Relaxed structures: amorphous Ge50Sb14Si6S30

A learned potential made each cell by melting and quenching, and DFT then relaxed it at 0 K.

A cell of the glass, with its volume free (50 Ge, 30 S, 14 Sb and 6 Si atoms), relaxed in r2SCAN+rVV10:
100
Lattice="13.5014 0 0 0 13.5014 0 0 0 13.5014" pbc="T T T"
Ge 11.08 5.994 0.008
Ge 9.06 4.572 0.391
Ge 5.458 3.377 0.706
S 9.421 12.449 0.741
S 6.705 1.429 0.765
Ge 11.143 1.867 0.803
Ge 8.199 8.415 0.895
Ge 2.127 9.113 0.871
Sb 2.291 5.41 0.986
Ge 0.44 13.033 0.979
Ge 7.822 10.843 1.281
Sb 2.677 0.929 1.41
Sb 5.926 7.161 1.563
Ge 12.025 9.285 1.703
Ge 10.358 7.537 1.76
S 0.381 8.019 1.846
Ge 5.213 13.347 1.798
Ge 12.759 3.354 1.872
Ge 10.228 0.322 2.39
Ge 4.094 10.128 2.494
Ge 8.794 4.353 2.829
Ge 12.386 12.898 3.027
Ge 1.12 2.27 3.141
Ge 5.098 3.567 3.168
Ge 2.701 4.152 3.404
Ge 6.683 5.432 3.468
S 7.525 11.251 3.473
S 2.266 11.355 3.476
Ge 10.292 6.062 3.744
Ge 9.323 2.131 3.824
Ge 11.791 10.634 3.76
Ge 5.632 1.195 3.864
Sb 12.651 4.91 4.013
S 4.134 8.794 4.407
Ge 13.209 1.004 4.718
Ge 9.365 10.576 4.659
Ge 11.436 2.719 4.97
S 3.787 0.525 5.056
S 2.813 5.674 5.127
Si 2.655 10.09 5.139
Ge 7.582 1.385 5.375
Sb 6.471 6.634 5.828
S 0.958 9.011 5.809
Ge 13.089 10.804 5.88
Ge 8.489 8.479 5.995
Ge 10.051 6.628 6.142
Ge 1.007 12.91 6.058
S 9.858 12.294 6.171
S 6.639 3.15 6.36
S 6.34 11.705 6.353
Si 4.516 12.699 6.553
Ge 8.257 4.805 6.847
S 12.159 7.04 6.857
S 1.526 3.103 6.999
S 3.186 11.088 6.992
Ge 10.45 3.346 7.1
Si 2.667 4.887 7.106
Ge 7.879 13.237 7.286
Sb 11.229 10.813 7.988
S 4.375 0.739 8.117
S 1.979 6.664 8.13
Sb 12.218 5.005 8.253
S 0.865 13.444 8.3
S 4.37 4.551 8.425
S 8.477 8.729 8.423
S 5.104 8.061 8.838
Sb 10.014 1.481 9.006
Ge 2.087 1.954 8.954
Ge 8.577 10.995 9.206
Si 3.765 6.44 9.269
Sb 7.686 4.841 9.451
Sb 12.104 13.038 9.511
S 5.567 11.449 9.716
Ge 7.073 7.431 9.764
Ge 10.24 5.364 9.932
Si 4.948 13.471 10.055
S 2.397 9.76 10.264
S 6.167 1.536 10.702
Sb 12.219 9.014 10.74
Ge 10.798 3.18 10.92
Si 3.943 10.972 11.058
S 0.289 7.185 11.151
S 3.269 13.008 11.326
Sb 13.421 2.927 11.389
S 3.564 6.335 11.387
Ge 10.436 7.198 11.492
S 8.745 10.488 11.458
Ge 2.195 8.157 11.89
Ge 8.279 8.308 11.855
Ge 11.02 12.526 12.08
Ge 7.732 0.498 12.172
Ge 9.36 2.47 12.744
Ge 12.684 0.762 12.811
S 4.793 10.036 12.752
Sb 6.714 5.393 12.943
Sb 3.111 3.056 12.973
Ge 12.246 10.491 13.012
S 0.998 11.06 13.339
Ge 6.108 11.911 13.286
Ge 13.327 4.759 13.484

A cell of the glass, with its volume free (50 Ge, 30 S, 14 Sb and 6 Si atoms), relaxed in r2SCAN+rVV10:
100
Lattice="13.7038 0 0 0 13.7038 0 0 0 13.7038" pbc="T T T"
S 9.353 1.782 0.142
Sb 8.695 5.169 0.172
S 3.222 12.467 0.291
Ge 5.556 4.513 0.376
S 3.822 2.563 0.465
Ge 12.693 9.603 0.574
Ge 13.102 11.988 0.79
Ge 9.452 13.443 1.137
Ge 12.527 3.092 1.225
S 0.764 4.268 1.19
Sb 1.143 8.172 1.326
Ge 9.223 7.491 1.395
Ge 5.115 11.912 1.444
Ge 7.249 3.165 1.547
Sb 3.748 6.089 1.533
Ge 1.575 12.347 1.84
Ge 5.456 8.065 1.897
Ge 2.348 2.913 2.132
S 10.965 4.531 2.121
Ge 11.317 8.42 2.243
Ge 11.558 13.123 2.353
S 8.055 10.836 2.539
S 5.703 0.04 2.613
Ge 2.008 10.175 2.886
Ge 1.427 0.792 3.045
Ge 12.771 1.398 3.002
Ge 4.444 10.003 2.97
Ge 7.818 13.038 3.018
Ge 7.55 7.669 3.142
Sb 13.19 6.763 3.204
Ge 3.802 4.398 3.59
Ge 6.236 3.879 3.754
S 9.241 2.029 4.106
Ge 10.587 3.904 4.251
Ge 8.402 9.567 4.443
Ge 10.933 9.632 4.423
Ge 11.48 12.068 4.592
Ge 7.148 5.913 4.729
Ge 12.587 2.712 5.107
Ge 1.036 10.214 5.111
Ge 13.045 8.478 5.184
Sb 2.823 6.188 5.301
Ge 4.9 9.585 5.424
Sb 2.12 0.32 5.546
Ge 7.455 2.587 5.491
Ge 7.791 12.917 5.528
Ge 13.698 12.326 5.712
Sb 9.58 5.74 5.909
S 6.348 0.747 6.19
Sb 5.343 7.087 6.337
Ge 10.058 12.966 6.437
Sb 7.103 10.557 6.556
Ge 0.83 2.393 6.677
Ge 2.754 9.705 6.747
S 13.323 7.258 7.032
Sb 11.028 1.675 7.061
Ge 2.477 4.235 7.097
S 4.622 3.558 7.509
Sb 8.794 3.563 7.634
Ge 1.713 7.612 7.897
Ge 12.946 12.238 8.09
S 2.973 11.435 8.204
Sb 10.52 11.178 8.451
Sb 13.203 1.086 8.943
S 4.767 0.434 9.394
Si 4.575 2.558 9.391
Ge 1.085 11.227 9.365
Ge 1.867 4.976 9.544
S 8.143 13.699 9.57
S 11.459 6.879 9.69
S 0.882 8.889 9.773
S 4.476 8.428 9.898
S 13.508 4.094 10.088
S 2.792 2.963 10.439
S 6.439 3.023 10.356
Si 6.501 0.889 10.573
Ge 9.762 12.566 10.761
Si 2.6 8.163 10.879
Si 11.986 5.26 10.96
Ge 11.659 0.447 11.087
S 5.53 11.382 11.134
S 10.484 3.765 11.202
S 1.588 12.282 11.254
S 9.144 8.236 11.407
S 2.295 6.166 11.467
Si 11.214 7.871 11.572
Si 4.853 9.495 11.738
Sb 6.549 5.971 12.082
S 12.135 9.732 12.052
Ge 13.481 13.133 12.342
Ge 3.006 1.036 12.486
S 2.863 9.379 12.583
S 6.283 0.656 12.666
Ge 11.321 2.268 12.784
S 12.161 6.368 12.805
Ge 6.528 12.131 13.032
Ge 8.94 11.648 13.053
S 0.776 1.287 13.16
Ge 6.216 8.338 13.275
Ge 8.54 9.163 13.403

A cell of the glass, with its volume free (50 Ge, 30 S, 14 Sb and 6 Si atoms), relaxed in r2SCAN+rVV10:
100
Lattice="13.5525 0 0 0 13.5525 0 0 0 13.5525" pbc="T T T"
S 12.784 3.52 0.021
Sb 3.552 2.559 0.218
Si 10.928 4.568 0.315
Ge 9.904 7.933 0.374
Ge 6.113 1.763 0.633
Ge 5.347 11.598 0.691
Si 3.721 6.743 0.83
S 5.637 7.743 0.86
S 11.872 8.911 0.88
S 2.068 8.013 1.323
Ge 8.089 3.004 1.67
S 3.884 5.063 2.149
Ge 5.192 9.586 2.053
Ge 6.101 13.41 2.129
S 11.064 5.202 2.339
Sb 1.735 1.819 2.396
Sb 7.083 5.307 2.435
Ge 9.32 6.634 2.372
Sb 10.219 11.459 2.41
Ge 12.022 1.518 2.508
Ge 2.329 11.777 2.702
Sb 0.828 4.502 2.751
Ge 2.939 9.354 2.988
Ge 9.562 1.776 3.241
Ge 8.365 13.2 3.195
Ge 4.241 13.115 3.676
Ge 11.994 12.97 3.924
Ge 8.845 9.854 3.997
S 12.845 3.007 4.15
Ge 6.43 9.655 4.058
S 9.722 7.744 4.336
Ge 4.359 5.855 4.411
Ge 0.625 11.909 4.503
Sb 3.302 1.791 4.792
Ge 1.811 5.962 4.85
Ge 7.632 4.631 4.968
Ge 5.594 11.71 5.128
Ge 2.195 8.478 5.211
S 12.931 6.502 5.339
Ge 5.887 7.654 5.316
S 5.441 4.12 5.388
Ge 7.781 12.669 5.499
Sb 9.556 2.84 5.695
Ge 1.594 0.161 5.95
Ge 8.134 6.806 6.142
S 8.877 10.692 6.14
S 11.271 13.317 6.096
Ge 0.463 10.094 6.217
Ge 4.105 8.605 6.822
Ge 11.398 10.162 6.77
S 1.917 4.855 6.858
Sb 13 1.282 7.09
Ge 8.217 0.916 7.153
Si 0.131 5.945 7.184
Ge 4.682 10.999 7.204
S 10.823 8.047 7.444
S 6.099 1.696 7.682
Ge 2.965 12.689 7.886
S 7.738 4.757 8.146
S 12.151 4.794 8.119
S 0.769 7.617 8.441
Sb 6.907 8.326 8.74
Ge 6.703 11.042 8.698
S 1.309 11.339 8.684
Ge 4.353 7.284 8.928
Si 6.427 3.294 9.103
Sb 10.993 11.531 9.057
Ge 8.604 12.776 9.077
Ge 13.332 13.024 9.131
Ge 8.456 6.352 9.648
Ge 10.775 7.591 9.635
S 1.136 2.659 9.698
S 4.528 3.914 9.801
Si 13.014 3.995 9.892
Si 13.158 7.348 10.199
Sb 4.483 0.115 10.4
S 11.239 2.951 10.461
S 7.741 2.724 10.628
Ge 5.407 11.173 10.737
Ge 10.207 9.673 10.852
Ge 0.613 0.863 11.089
S 0.18 5.542 11.177
Sb 3.968 8.932 11.201
Ge 6.514 8.092 11.43
S 0.346 8.991 11.393
S 7.225 5.93 11.59
Ge 8.53 13.115 11.606
Ge 6.672 1.126 11.822
Ge 5.11 4.462 12.047
Ge 12.155 1.825 12.171
Ge 2.719 0.398 12.395
S 3.37 6.064 12.393
Ge 8.362 9.3 12.448
Ge 12.081 9.894 12.42
S 10.631 6.247 12.566
Ge 7.098 11.359 12.552
S 12.621 12.066 12.806
Sb 10.618 0.008 13.36
S 9.363 3.204 13.352
Sb 2.698 11.56 13.537

A cell of the glass, with its volume free (50 Ge, 30 S, 14 Sb and 6 Si atoms), relaxed in r2SCAN+rVV10:
100
Lattice="13.5145 0 0 0 13.5145 0 0 0 13.5145" pbc="T T T"
Sb 11.213 4.947 0.117
Sb 1.394 7.07 0.44
Ge 12.259 7.283 0.815
Ge 0.649 12.091 0.799
Sb 8.514 2.876 0.87
Ge 8.102 0.143 1.01
Ge 11.846 11.324 1.114
S 2.276 10.75 1.51
Sb 12.821 3.238 1.758
Sb 2.191 4.735 2.057
Sb 4.826 7.771 2.055
Ge 6.043 12.641 2.063
Ge 10.263 12.994 2.146
S 0.968 0.326 2.244
Ge 5.172 1.453 2.261
Ge 1.149 8.981 2.333
Ge 10.578 1.987 2.416
Ge 12.146 9.218 2.483
Ge 6.511 3.509 2.573
Ge 4.685 5.249 2.924
S 9.45 5.764 3.05
Ge 9.903 9.291 3.541
S 3.449 2.107 3.572
Sb 7.15 8.401 3.65
Ge 2.97 8.447 3.833
S 12.838 6.506 3.857
Si 1.261 12.956 4.139
Ge 9.609 11.722 4.162
Ge 7.199 12.427 4.274
Si 10.853 6.197 4.49
S 3.347 12.489 4.485
Ge 9.845 3.069 4.573
S 0.037 11.277 4.635
Ge 7.551 3.963 4.764
Si 4.077 5.511 5.321
S 2.318 6.784 5.271
Ge 6.311 10.364 5.342
Ge 0.324 5.038 5.444
S 0.551 0.94 5.505
Ge 7.3 6.464 5.547
S 10.539 8.138 5.592
Sb 3.627 10.329 5.59
Ge 4.039 1.771 5.841
S 10.991 4.576 5.903
Ge 7.604 0.476 6.193
S 9.767 1.379 6.228
S 6.496 2.496 6.289
Ge 10.534 12.633 6.267
S 3.234 3.919 6.431
Ge 13.046 12.654 6.437
S 5.331 6.613 6.651
Sb 8.798 7.713 7.458
S 13.324 6.194 7.601
Ge 7.317 10.154 7.597
Ge 8.564 12.287 7.827
Ge 2.156 9.547 7.862
Ge 13.255 3.738 8.072
S 4.735 12.935 8.196
Ge 0.503 11.43 8.353
Sb 11.704 10.039 8.532
S 2.294 1.511 8.643
Ge 1.653 7.047 8.705
S 12.575 1.04 8.986
Ge 3.621 5.262 9.211
S 3.979 9.427 9.296
Ge 5.561 11.131 9.322
Ge 1.787 3.575 9.5
Si 4.076 0.973 9.623
S 9.21 1.747 9.693
S 5.385 2.653 9.678
S 11.636 4.144 9.838
S 7.412 5.922 9.825
Ge 9.053 13.014 10.147
Si 11.221 2.07 10.25
Ge 13.419 12.821 10.316
Sb 13.364 8.511 10.371
Ge 11.189 11.79 10.517
S 10.375 7.033 10.868
S 7.723 9.233 10.891
Si 8.318 7.227 11.238
S 1.107 10.269 11.529
Ge 12.949 5.388 11.556
Ge 3.11 8.918 11.602
Ge 5.32 11.887 11.734
Sb 6.742 2.39 11.842
Ge 1.095 3.605 11.802
Ge 6.446 5.093 11.764
Ge 3.665 0.208 11.88
Sb 4 6.011 11.86
S 11.3 1.466 12.279
Ge 11.569 8.386 12.258
Ge 7.662 12.631 12.265
Ge 1.232 13.394 12.325
Ge 10.743 10.627 12.584
S 4.745 10.052 12.818
Ge 13.446 1.897 12.996
S 7.726 6.443 13.136
Ge 3.06 3.919 13.197
Sb 8.202 10.143 13.163
Ge 4.558 1.975 13.384

A cell of the glass, with its volume free (50 Ge, 30 S, 14 Sb and 6 Si atoms), relaxed in r2SCAN+rVV10:
100
Lattice="13.5043 0 0 0 13.5043 0 0 0 13.5043" pbc="T T T"
Ge 6.018 4.319 0.047
S 0.771 12.689 0.059
Si 2.426 11.487 0.633
S 10.848 12.724 0.726
Si 10.514 10.651 0.755
S 5.866 0.47 0.879
Sb 2.355 2.145 1.026
Ge 4.427 6.018 0.967
S 8.413 10.372 1.073
Sb 1.935 4.98 1.162
S 1.911 9.482 1.174
Ge 10.749 7.45 1.306
Ge 5.013 2.518 1.394
S 7.819 4.913 1.401
Ge 8.231 7.835 1.352
Ge 9.029 2.999 1.452
Ge 11.423 3.536 1.728
S 5.33 9.354 2.075
S 11.626 9.475 2.102
S 3.436 12.106 2.359
Si 3.374 9.979 2.654
Ge 11.764 5.748 2.814
Ge 11.8 12.927 2.785
S 8.117 1.655 3
Ge 12.359 1.801 3.213
S 4.665 6.117 3.251
Sb 0.843 6.2 3.498
Ge 8.238 10.774 3.49
Ge 5.929 3.453 3.65
S 6.59 12.319 3.713
Ge 1.312 2.002 3.768
Ge 5.909 8.001 3.823
Ge 0.097 11.383 3.762
Ge 8.431 8.252 4.081
S 9.956 12.312 4.236
S 2.64 9.331 4.51
S 1.463 13.226 4.651
S 4.513 2.053 4.8
Sb 8.7 3.121 4.944
Sb 10.581 6.164 5.188
Ge 11.156 2.245 5.322
Ge 0.888 4.045 5.282
Ge 4.681 9.276 5.478
S 12.163 8.069 5.557
Ge 5.729 11.517 5.625
Ge 11.862 11.695 5.581
Ge 12.125 4.247 6.426
Ge 8.628 9.001 6.511
Sb 2.909 5.217 6.593
Ge 10.959 9.647 6.657
Ge 11.789 0.375 6.79
Ge 5.293 1.855 6.926
Ge 1.953 13.064 6.88
Ge 7.795 1.817 7.067
Ge 4.427 13.051 7.056
S 1.365 10.911 7.234
Ge 7.517 11.075 7.212
Sb 6.351 6.045 7.298
Ge 4.881 8.243 7.642
Sb 0.488 1.663 7.722
Sb 0.802 6.699 7.804
Ge 8.523 7.278 8.297
Ge 8.291 13.213 8.283
S 8.618 3.448 8.447
Sb 3.749 3.197 8.639
Ge 10.927 4.042 8.811
Ge 11.055 6.86 8.844
Ge 2.799 8.064 8.917
S 11.466 9.397 8.919
Ge 6.093 9.98 8.876
Ge 2.359 10.497 9.239
Ge 4.555 11.842 9.222
Sb 10.854 13.124 9.174
Ge 5.394 5.098 9.593
Ge 12.107 1.977 9.7
Sb 1.307 4.788 10.074
Ge 7.853 8.82 10.087
Ge 6.465 13.229 10.074
Ge 9.727 10.523 10.244
S 2.245 0.653 10.501
Ge 3.532 6.382 10.616
S 0.676 11.023 10.659
S 6.036 1.739 11.044
Ge 9.82 4.43 11.223
S 10.291 6.846 11.175
Ge 7.127 4.94 11.387
Si 1.805 12.462 11.691
Ge 1.837 2.528 11.778
S 7.492 12.391 11.926
S 12.848 2.104 11.962
Sb 7.067 7.511 12.218
S 0.156 7.691 12.204
S 11.108 9.939 12.261
S 3.661 11.679 12.416
Ge 0.361 5.434 12.457
Si 11.597 7.797 12.598
Si 7.047 0.833 12.696
Sb 4.247 7.998 12.679
Ge 11.84 4.052 12.832
S 8.895 1.922 12.963

A cell of the glass, with its volume free (50 Ge, 30 S, 14 Sb and 6 Si atoms), relaxed in r2SCAN+rVV10:
100
Lattice="13.6161 0 0 0 13.6161 0 0 0 13.6161" pbc="T T T"
Ge 8.488 7.065 0.158
Sb 2.702 6.825 0.321
Ge 8.527 12.86 0.584
Ge 10.977 12.44 0.738
S 5.204 4.838 1.059
S 7.916 10.685 1.343
S 5.214 12.825 1.301
S 11.371 10.333 1.402
S 1.718 13.177 1.504
Ge 0.379 1.471 1.582
Ge 7.838 1.458 1.855
Ge 12.855 4.699 2.167
Ge 5.686 10.699 2.421
Ge 11.892 0.38 2.455
Ge 1.477 3.55 2.547
Si 3.546 13.547 2.49
Si 8.416 6.977 2.565
S 4.067 1.967 2.745
S 6.385 7.733 2.741
Si 5.963 5.637 2.863
Ge 10.051 1.933 2.98
S 13.07 6.862 3.015
S 7.961 4.965 3.226
S 10.905 4.109 3.321
Ge 6.124 1.636 3.736
S 9.713 8.171 3.683
S 1.658 9.328 3.887
Ge 1.747 6.969 3.951
S 7.087 11.498 4.115
S 3.628 12.475 4.328
S 12.041 12.723 4.325
S 4.596 5.186 4.395
Ge 11.451 7.033 4.731
Sb 0.688 2.415 4.931
Ge 5.763 13.066 4.933
S 9.36 1.434 5.068
Ge 5.654 3.425 5.454
S 12.103 9.041 5.62
Si 0.627 9.172 5.715
Ge 11.12 4.609 5.808
Si 10.793 13.604 5.807
S 13.396 4.346 6.131
Sb 5.011 8.604 6.11
Sb 3.248 2.733 6.502
S 1.225 7.214 6.474
S 9.606 11.947 6.465
S 0.974 12.872 6.765
Sb 7.467 7.298 6.939
Sb 7.373 4.407 7.296
S 11.666 1.159 7.379
Ge 5.891 12.811 7.384
Ge 0.746 10.747 7.504
Ge 3.319 7.168 7.609
Ge 4.974 10.56 7.957
Ge 3.198 4.769 8.21
Sb 8.441 13.255 8.189
Sb 3.784 0.527 8.372
S 11.125 6.633 8.394
Ge 12.002 10.575 8.382
Ge 13.341 0 8.503
Ge 2.709 10.588 8.98
Ge 5.416 4.409 9.189
S 0.929 1.746 9.402
Ge 12.184 8.347 9.406
Sb 7.623 7.627 9.771
Ge 2.689 8.271 9.805
Ge 6.235 9.863 9.928
S 8.401 2.723 10.018
Ge 9.81 5.529 9.964
Sb 1.009 4.823 10.057
Ge 4.961 2.176 10.157
S 11.501 3.584 10.179
Ge 8.017 11.487 10.229
Ge 13.058 11.795 10.33
Ge 0.534 7.399 10.554
S 10.452 0.238 10.723
Ge 5.788 6.036 11.035
Si 10.121 2.268 11.112
Ge 1.63 0.757 11.343
Sb 1.934 11.683 11.312
Ge 6.98 1.612 11.376
Ge 11.105 8.708 11.582
Ge 4.118 7.798 11.822
S 9.426 10.365 11.821
Ge 13.012 3.763 11.939
Sb 3.138 4.762 11.978
Ge 7.243 12.934 12.073
Ge 5.309 9.973 12.229
Ge 12.024 13.139 12.185
Ge 10.333 6.493 12.299
Sb 3.68 1.93 12.483
Ge 4.786 12.539 12.569
Ge 13.393 1.479 12.788
Ge 0.296 7.349 13.003
Ge 7.633 9.374 13.07
S 9.964 2.691 13.198
Ge 6.896 5.272 13.164
Sb 12.952 9.86 13.157
Ge 7.655 2.89 13.418
Ge 12.281 5.523 13.47
